Relaxed crystal structures

Sr5V3O12F (P63/m), relaxed in HSE06:
{"group": "P6_3/m", "cell": {"a": 10.052, "c": 7.411}, "sites": [["Sr", "4f", "1/3", "2/3", 0.0012], ["Sr", "6h", 0.0065, 0.2481, 0.25], ["V", "6h", 0.3987, 0.3683, 0.25], ["O", "6h", 0.164, 0.6805, 0.25], ["O", "6h", 0.5311, 0.1261, 0.25], ["O", "12i", 0.0896, 0.3407, 0.5685], ["F", "2a", 0, 0, 0.25]]}

K3Sr7V3O12(SO4)3F2 (P3), relaxed in HSE06:
{"group": "P3", "cell": {"a": 10.063, "c": 7.433}, "sites": [["K", "1b", "1/3", "2/3", 0], ["K", "1b", "1/3", "2/3", 0.4858], ["K", "1c", "2/3", "1/3", 0.4911], ["Sr", "1c", "2/3", "1/3", 0.0119], ["Sr", "3d", 0.0059, 0.2512, 0.2439], ["Sr", "3d", 0.9901, 0.7509, 0.7398], ["V", "3d", 0.3857, 0.3589, 0.2395], ["O", "3d", 0.2905, 0.4552, 0.2425], ["O", "3d", 0.581, 0.4712, 0.2267], ["O", "3d", 0.3291, 0.2387, 0.0581], ["O", "3d", 0.3325, 0.2426, 0.4236], ["S", "3d", 0.6085, 0.631, 0.7489], ["O", "3d", 0.683, 0.5366, 0.7598], ["O", "3d", 0.441, 0.5308, 0.7431], ["O", "3d", 0.6533, 0.736, 0.9049], ["O", "3d", 0.6623, 0.73, 0.5872], ["F", "1a", 0, 0, 0.2465], ["F", "1a", 0, 0, 0.7419]]}

K3SrV3O3H9F23 (P3), relaxed in HSE06:
{"group": "P3", "cell": {"a": 10.377, "c": 6.855}, "sites": [["Sr", "1a", 0, 0, 0.032], ["K", "3d", 0.5771, -0.0169, 0.4238], ["V", "3d", 0.2422, 0.0294, 0.5372], ["O", "3d", 0.4085, 0.1523, 0.5315], ["F", "3d", 0.162, 0.1528, 0.5521], ["F", "3d", 0.2628, 0.8682, 0.5132], ["F", "3d", 0.1851, 0.0092, 0.2854], ["F", "3d", 0.2013, -0.0006, 0.7934], ["F", "1c", "2/3", "1/3", 0.007], ["F", "3d", 0.5129, 0.0884, 0.1274], ["H", "3d", 0.5742, 0.1883, 0.072], ["F", "1b", "1/3", "2/3", -0.1196], ["F", "3d", 0.5392, 0.9023, 0.8087], ["H", "3d", 0.4525, 0.8038, 0.8405], ["F", "3d", 0.738, -0.014, 0.0564], ["H", "3d", 0.6632, 0.9565, 0.958]]}

(H3O)2KV3(HF)6F18 (R-3), relaxed in HSE06:
{"group": "R-3", "cell": {"a": 11.936, "c": 14.793}, "sites": [["K", "3a", 0, 0, 0], ["V", "9d", 0.5, 0, 0.5], ["O", "6c", 0, 0, 0.3637], ["F", "18f", 0.1916, 0.1458, 0.1142], ["F", "18f", -0.0235, 0.3539, 0.4468], ["F", "18f", 0.2426, 0.0774, 0.2596], ["F", "18f", 0.0853, 0.2244, 0.4308], ["H", "18f", 0.0281, 0.0895, 0.3851], ["H", "18f", 0.0415, 0.2728, 0.4351]]}

Li3CaV3O3H9F23 (P3), relaxed in HSE06:
{"group": "P3", "cell": {"a": 12.308, "c": 5.171}, "sites": [["Ca", "1a", 0, 0, 0.0125], ["Li", "3d", 0.4307, -0.0174, -0.0199], ["V", "3d", 0.2529, 0.0065, 0.522], ["O", "3d", 0.3401, 0.1409, 0.6151], ["F", "3d", 0.1589, 0.0298, 0.278], ["F", "3d", 0.1177, 0.9552, 0.7361], ["F", "3d", 0.3402, -0.0095, 0.2596], ["F", "3d", 0.3028, 0.9192, 0.7222], ["F", "3d", 0.0948, 0.7826, 0.3588], ["H", "3d", 0.103, 0.7214, 0.2661], ["F", "1c", "2/3", "1/3", 0.838], ["F", "3d", 0.5725, 0.1143, 0.8613], ["H", "3d", 0.6121, 0.2067, 0.8503], ["F", "1b", "1/3", "2/3", 0.1984], ["F", "3d", 0.4899, 0.8733, 0.1156], ["H", "3d", 0.4234, 0.7855, 0.1524]]}

Li6BeV3O3H6F23 (R3), relaxed in HSE06:
{"group": "R3", "cell": {"a": 11.235, "c": 24.763}, "sites": [["Be", "3a", 0, 0, -0.0119], ["F", "3a", 0, 0, 0.0501], ["F", "3a", 0, 0, 0.8046], ["Li", "9b", 0.0898, 0.183, 0.1003], ["Li", "9b", 0.2279, 0.1603, 0.9031], ["V", "9b", 0.2849, 0.0752, 0.1871], ["O", "9b", 0.1865, 0.0253, 0.2355], ["F", "9b", 0.1789, 0.1011, 0.136], ["F", "9b", 0.2301, -0.0819, 0.151], ["F", "9b", 0.3742, 0.2608, 0.1987], ["F", "9b", 0.4306, 0.0683, 0.2158], ["F", "9b", 0.1321, 0.1284, 0.9662], ["F", "9b", 0.1839, 0.2923, 0.0404], ["H", "9b", 0.1724, 0.238, 0.0091], ["F", "9b", 0.773, 0.8245, 0.781], ["H", "9b", 0.8666, 0.8973, 0.7896]]}

Li6MgV3O3H6F23 (R3), relaxed in HSE06:
{"group": "R3", "cell": {"a": 11.42, "c": 28.221}, "sites": [["Mg", "3a", 0, 0, 0.0009], ["F", "3a", 0, 0, 0.0747], ["F", "3a", 0, 0, 0.9263], ["Li", "9b", 0.0922, 0.1836, 0.106], ["Li", "9b", 0.1833, 0.0839, 0.8978], ["V", "9b", 0.3042, 0.1685, 0.183], ["O", "9b", 0.2262, 0.1861, 0.2239], ["F", "9b", 0.2628, 0.2325, 0.1309], ["F", "9b", 0.1879, 0.0037, 0.1586], ["F", "9b", 0.467, 0.3223, 0.1829], ["F", "9b", 0.3939, 0.0919, 0.2093], ["F", "9b", 0.1311, 0.1875, -0.0011], ["F", "9b", 0.1049, 0.31, 0.0621], ["H", "9b", 0.1216, 0.2754, 0.0332], ["F", "9b", 0.297, 0.1997, 0.9446], ["H", "9b", 0.2418, 0.2097, 0.9684]]}

Li6ZnV3O3H6F23 (R3), relaxed in HSE06:
{"group": "R3", "cell": {"a": 11.478, "c": 28.418}, "sites": [["Zn", "3a", 0, 0, 0.0011], ["F", "3a", 0, 0, 0.0773], ["F", "3a", 0, 0, 0.923], ["Li", "9b", 0.0895, 0.1818, 0.1069], ["Li", "9b", 0.1815, 0.083, 0.8969], ["V", "9b", 0.3042, 0.1708, 0.183], ["O", "9b", 0.2269, 0.187, 0.224], ["F", "9b", 0.2599, 0.2329, 0.1315], ["F", "9b", 0.1899, 0.0061, 0.159], ["F", "9b", 0.4648, 0.3252, 0.1823], ["F", "9b", 0.396, 0.0967, 0.2086], ["F", "9b", 0.1313, 0.1883, -0.0016], ["F", "9b", 0.1002, 0.305, 0.0624], ["H", "9b", 0.1182, 0.2726, 0.0336], ["F", "9b", 0.2948, 0.1962, 0.944], ["H", "9b", 0.241, 0.2073, 0.9676]]}

Li6ZnV3O3H6F23 (P3), relaxed in HSE06:
{"group": "P3", "cell": {"a": 12.018, "c": 4.677}, "sites": [["Zn", "1a", 0, 0, 0.0688], ["Li", "3d", 0.4392, 0.9945, 1.0317], ["Li", "3d", 0.1178, 0.7864, 0.0159], ["V", "3d", 0.2371, -0.0008, 0.5826], ["O", "3d", 0.3041, 0.1244, 0.762], ["F", "3d", 0.1547, 0.0517, 0.3342], ["F", "3d", 0.0844, 0.9211, 0.8258], ["F", "3d", 0.3682, 1.0325, 0.3487], ["F", "3d", 0.2829, 0.9033, 0.8228], ["F", "3d", 0.1401, 0.8332, 0.381], ["F", "1c", "2/3", "1/3", 0.7324], ["F", "3d", 0.5786, 0.1154, 0.8458], ["H", "3d", 0.6156, 0.2073, 0.7959], ["F", "1b", "1/3", "2/3", 0.1701], ["F", "3d", 0.4991, 0.8725, 0.0502], ["H", "3d", 0.4301, 0.7846, 0.1046]]}

Li6ZnV3O3H6F23 (R3), relaxed in HSE06:
{"group": "R3", "cell": {"a": 9.245, "c": 26.68}, "sites": [["Zn", "3a", 0, 0, 0.9738], ["F", "3a", 0, 0, 0.0466], ["F", "3a", 0, 0, 0.755], ["Li", "9b", 0.1593, 0.2038, 0.0894], ["Li", "9b", 0.2978, 0.2855, 0.894], ["V", "9b", 0.2852, -0.0378, 0.1744], ["O", "9b", 0.1421, -0.1199, 0.2139], ["F", "9b", 0.1982, 0.0539, 0.1293], ["F", "9b", 0.2056, 0.7971, 0.1302], ["F", "9b", 0.4033, 0.1755, 0.1979], ["F", "9b", 0.434, -0.0825, 0.203], ["F", "9b", 0.2101, 0.1896, 0.9559], ["F", "9b", 0.3103, 0.3142, 0.0371], ["H", "9b", 0.2809, 0.2718, 1.0034], ["F", "9b", 0.8232, 0.7275, 0.7832], ["H", "9b", 0.8958, 0.843, 0.7707]]}
